Relaxed surfaces of Ag2BeSiS4 (I-4)

Miller indices refer to the conventional cell with roughly a = 5.6 Å, c = 9.8 Å. A slab's termination, or an adsorbate's site, needn't be the most stable one. Unless it was free, the lattice is the bulk crystal's, which may come from another functional.

A (101) slab (6 Ag, 3 Be, 12 S and 3 Si atoms), relaxed in r2SCAN with the first 8 atoms held:
24
Lattice="5.6281 0 0 -2.814 5.5861 0 0 0 28.0745" pbc="T T F"
S -1.407 2.887 12.062
Be 0 1.333 12.366
S 1.768 5.184 12.983
Si 2.814 3.418 13.582
S 1.407 1.834 13.869
Ag 0 5.502 14.797
S -1.768 3.766 15.414
Ag 0 2 16.013
S 1.497 0.088 7.289
S -1.029 2.31 7.969
Be -0.232 4.193 8.107
Si 0.062 0.633 8.688
S 1.522 4.549 9.082
Ag 2.937 2.552 9.806
S 1.034 1.025 10.597
Ag -0.004 4.863 11.062
S 4.232 0.049 16.962
Be 2.827 4.071 17.185
S 1.788 2.333 17.882
Si 2.865 0.586 18.508
S -1.316 4.498 18.697
Ag -0.203 2.329 19.339
Ag 2.655 5.215 20.219
S 3.562 0.998 20.48

A (100) slab (8 Ag, 4 Be, 16 S and 4 Si atoms), relaxed in r2SCAN:
32
Lattice="5.6281 0 0 0 9.6511 0 0 0 25.6568" pbc="T T F"
S 4.65 3.52 7.05
S 1.45 1.117 7.564
Si 0.016 2.395 8.418
Ag 2.998 4.182 8.656
Be 2.558 0.448 9.054
Ag 5.026 8.106 9.317
S 4.384 1.012 9.67
S 1.014 3.614 9.97
S 1.821 8.414 9.988
S 4.14 5.994 10.322
Ag 2.838 2.39 11.236
Be 5.623 4.827 11.33
Si 2.804 7.209 11.466
Ag 0.074 9.584 11.676
S 1.296 6.063 12.456
S 4.597 3.574 12.74
S 3.845 8.4 12.917
S 1.518 1.238 13.201
Ag 2.74 4.758 13.98
Si 0.01 2.383 14.19
Be 2.819 0.001 14.327
Ag 5.604 7.215 14.421
S 4.302 1.168 15.335
S 0.993 3.588 15.669
S 1.8 8.439 15.687
S 4.058 5.838 15.987
Ag 3.416 3.28 16.34
Be 0.256 5.273 16.603
Ag 5.444 9.008 17.001
Si 2.798 7.221 17.238
S 1.364 5.942 18.093
S 3.792 8.346 18.607

A (101) slab (12 Ag, 6 Be, 24 S and 6 Si atoms), relaxed in r2SCAN with the first 20 atoms held:
48
Lattice="6.2549 0 0 -1.1908 10.0527 0 0 0 28.9854" pbc="T T F"
S 2.968 3.636 11.463
S -0.755 8.662 11.463
Ag 0.595 2.851 12.062
Ag 3.127 7.877 12.062
S -0.511 4.984 12.973
S 2.021 10.01 12.973
Be 3.723 4.426 13.277
Be 0 9.453 13.277
S 0.111 1.115 13.893
S 2.643 6.141 13.893
Si 4.318 0.976 14.493
Si 0.595 6.002 14.493
S 3.537 2.945 14.78
S -0.186 7.971 14.78
Ag 1.191 2.551 15.708
Ag 3.723 7.577 15.708
S 0.436 4.911 16.325
S 2.968 9.937 16.325
Ag 4.318 4.127 16.924
Ag 0.595 9.153 16.924
S 1.913 4 8.072
S 4.537 8.705 8.106
Ag 3.038 1.914 8.201
S 5.098 4.973 8.854
S 1.408 9.756 8.904
Be 0.167 3.441 9.009
Be 2.822 8.29 9.031
Si -0.641 9.677 9.604
Si 3.146 4.773 9.671
S 6.013 1.654 9.876
S 2.226 6.674 10.024
Ag -0.188 6.252 10.839
Ag 3.694 1.246 10.917
S 0.735 1.252 17.835
S 3.208 6.264 17.758
Be 4.975 0.692 18.155
Be 1.249 5.677 18.218
S 0.09 7.379 18.726
S 3.903 2.39 18.752
Si 1.843 2.288 19.416
Si 4.292 7.154 19.417
S 3.454 9.179 19.529
S 1.126 4.25 19.718
Ag 4.892 4.203 20.182
Ag 1.027 9.12 20.221
Ag 6.046 0.259 21.07
S 4.059 6.271 21.226
S 1.885 1.338 21.312

A (121) slab (10 Ag, 5 Be, 20 S and 5 Si atoms), relaxed in r2SCAN with the first 14 atoms held:
40
Lattice="6.2549 0 0 1.3412 10.0337 0 0 0 26.4252" pbc="T T F"
S 5.5 1.766 11.166
Ag 3.127 0.789 11.31
S 4.878 5.191 11.298
Ag 2.532 4.397 11.919
S 3.984 8.417 12.071
Si 1.937 8.005 12.528
Be 6.255 1.578 13.136
S 2.021 2.213 13.14
S 1.777 6.163 13.602
Ag 5.659 5.186 13.745
S 7.41 9.588 13.733
Ag 5.064 8.794 14.354
S 5.175 2.78 14.506
Si 3.127 2.368 14.963
S 6.289 9.845 6.905
Si 4.863 9.346 8.216
S 4.484 3.356 8.281
S 4.477 7.337 8.653
S 2.071 0.704 8.903
Be 2.719 2.646 8.903
Ag 5.822 0.006 9.239
Ag 2.273 6.381 9.374
S 1.383 4.045 9.528
Si 5.574 3.597 10.047
Be 5.047 7.186 10.699
S 7.058 7.911 10.707
Be 2.52 6.033 15.616
S 4.555 6.595 15.593
S 2.972 0.544 16.056
S 2.164 3.927 16.077
Ag 1.729 9.996 16.119
S 1.444 7.201 16.937
Ag 6.263 3.051 17.15
Si 5.677 6.725 17.464
Be 4.289 0.02 17.628
Ag 3.688 4.171 17.873
S 5.899 0.889 18.328
S 4.991 8.396 18.631
Ag 2.586 8.948 18.568
S 5.691 5.049 18.739

A (112) slab (8 Ag, 4 Be, 16 S and 4 Si atoms), relaxed in r2SCAN with the first 12 atoms held:
32
Lattice="6.2549 0 0 0 7.9593 0 0 0 26.7034" pbc="T T F"
Be 3.723 0 11.246
Si 0.595 1.99 11.246
Ag 3.723 3.98 11.246
Ag 0.595 5.969 11.246
S 3.537 7.704 13.34
S 0.436 2.245 13.363
S 3.212 4.235 13.735
S 0.111 5.714 13.757
Ag 1.191 0 14.316
Ag 4.318 1.99 14.316
Be 1.191 3.98 14.316
Si 4.318 5.969 14.316
S 2.46 7.584 7.035
S 5.182 5.606 7.456
S 2.049 4.197 7.594
Ag 2.54 1.794 8.14
Si 3.183 5.952 8.157
Ag 0.329 7.551 8.336
Be 0.237 4.444 8.446
S 6.022 3.718 10.288
S 3.003 6.218 10.305
S 5.725 0.29 10.589
S 2.641 1.749 10.716
S 1.031 3.742 16.357
S 4.169 6.288 16.445
Be 4.928 0.205 16.846
S 0.678 0.305 16.829
S 3.782 1.826 16.903
Ag 1.665 6.022 16.988
Ag 4.936 3.978 17.164
Si 1.701 2.09 17.638
S 1.451 2.512 19.539
